Relaxed surfaces of Hf3N6Zr4Au2 (R-3m)

Miller indices refer to the conventional cell with roughly a = 3.2 Å, c = 67.7 Å. A slab's termination, or an adsorbate's site, needn't be the most stable one. Unless it was free, the lattice is the bulk crystal's, which may come from another functional.

A (0001) slab (2 Au, 3 Hf, 6 N and 4 Zr atoms), relaxed in r2SCAN:
15
Lattice="3.2037 0 0 -1.6019 2.7745 0 0 0 35.481" pbc="T T F"
Au 0 0 7.547
Zr 1.602 0.925 9.716
N 0 1.85 11.123
Hf 0 0 12.358
N 1.602 0.925 13.615
Zr 0 1.85 15.06
N 1.602 0.925 16.505
Hf 0 0 17.741
N 0 1.85 18.976
Zr 1.602 0.925 20.421
N 0 1.85 21.866
Hf 0 0 23.123
N 1.602 0.925 24.358
Zr 0 1.85 25.765
Au 0 0 27.934

A (0001) slab with F added as an adsorbate (8 Au, 1 F, 12 Hf, 24 N and 16 Zr atoms), relaxed in r2SCAN with the first 32 atoms held:
61
Lattice="6.4075 0 0 -3.2037 5.549 0 0 0 35.481" pbc="T T F"
Au 0 0 6.297
Au 3.204 0 6.297
Au -1.602 2.775 6.297
Au 1.602 2.775 6.297
Zr 1.602 0.925 8.466
Zr 4.806 0.925 8.466
Zr 0 3.699 8.466
Zr 3.204 3.699 8.466
N 0 1.85 9.873
N 3.204 1.85 9.873
N -1.602 4.624 9.873
N 1.602 4.624 9.873
Hf 0 0 11.108
Hf 3.204 0 11.108
Hf -1.602 2.775 11.108
Hf 1.602 2.775 11.108
N 1.602 0.925 12.365
N 4.806 0.925 12.365
N 0 3.699 12.365
N 3.204 3.699 12.365
Zr 0 1.85 13.81
Zr 3.204 1.85 13.81
Zr -1.602 4.624 13.81
Zr 1.602 4.624 13.81
N 1.602 0.925 15.255
N 4.806 0.925 15.255
N 0 3.699 15.255
N 3.204 3.699 15.255
Hf 0 0 16.491
Hf 3.204 0 16.491
Hf -1.602 2.775 16.491
Hf 1.602 2.775 16.491
N 0 1.85 17.725
N 3.204 1.85 17.725
N -1.602 4.624 17.725
N 1.602 4.624 17.725
Zr 1.602 0.925 19.165
Zr 4.805 0.925 19.165
Zr 0 3.699 19.167
Zr 3.204 3.699 19.165
N 3.204 1.85 20.609
N 0 1.851 20.609
N -1.6 4.623 20.609
N 1.6 4.623 20.609
Hf 0 0 21.864
Hf 3.204 0.004 21.88
Hf 1.605 2.773 21.88
Hf 4.802 2.773 21.88
N 1.6 0.924 23.109
N 4.808 0.924 23.109
N 0 3.699 23.104
N 3.204 3.702 23.109
Zr 0 1.841 24.487
Zr 3.204 1.85 24.54
Zr -1.609 4.628 24.487
Zr 1.609 4.628 24.487
Au -1.577 2.789 26.65
Au 1.577 2.789 26.65
Au 0 5.521 26.65
Au 0 0 26.653
F 0 3.699 28.232

A (0001) slab with F added as an adsorbate (8 Au, 1 F, 12 Hf, 24 N and 16 Zr atoms), relaxed in r2SCAN with the first 32 atoms held:
61
Lattice="6.4075 0 0 -3.2037 5.549 0 0 0 35.481" pbc="T T F"
Au 0 0 6.297
Au 3.204 0 6.297
Au -1.602 2.775 6.297
Au 1.602 2.775 6.297
Zr 1.602 0.925 8.466
Zr 4.806 0.925 8.466
Zr 0 3.699 8.466
Zr 3.204 3.699 8.466
N 0 1.85 9.873
N 3.204 1.85 9.873
N -1.602 4.624 9.873
N 1.602 4.624 9.873
Hf 0 0 11.108
Hf 3.204 0 11.108
Hf -1.602 2.775 11.108
Hf 1.602 2.775 11.108
N 1.602 0.925 12.365
N 4.806 0.925 12.365
N 0 3.699 12.365
N 3.204 3.699 12.365
Zr 0 1.85 13.81
Zr 3.204 1.85 13.81
Zr -1.602 4.624 13.81
Zr 1.602 4.624 13.81
N 1.602 0.925 15.255
N 4.806 0.925 15.255
N 0 3.699 15.255
N 3.204 3.699 15.255
Hf 0 0 16.491
Hf 3.204 0 16.491
Hf -1.602 2.775 16.491
Hf 1.602 2.775 16.491
N 0 1.85 17.725
N 3.204 1.85 17.725
N -1.602 4.624 17.725
N 1.602 4.624 17.725
Zr 1.602 0.925 19.166
Zr 4.805 0.925 19.166
Zr 0 3.7 19.166
Zr 3.204 3.699 19.166
N 0 1.85 20.607
N 3.204 1.848 20.609
N -1.6 4.625 20.609
N 1.6 4.625 20.609
Hf 3.204 0 21.888
Hf 1.604 2.776 21.872
Hf 4.803 2.776 21.872
Hf 3.204 5.547 21.872
N 1.601 0.925 23.106
N 4.806 0.925 23.106
N 0 3.699 23.106
N 3.204 3.699 23.113
Zr 0 1.85 24.455
Zr 3.204 1.865 24.512
Zr -1.615 4.616 24.512
Zr 1.615 4.616 24.512
Au 0 0.066 26.647
Au -1.545 2.742 26.647
Au 1.545 2.742 26.647
Au 3.204 0 26.666
F 0 1.85 28.295
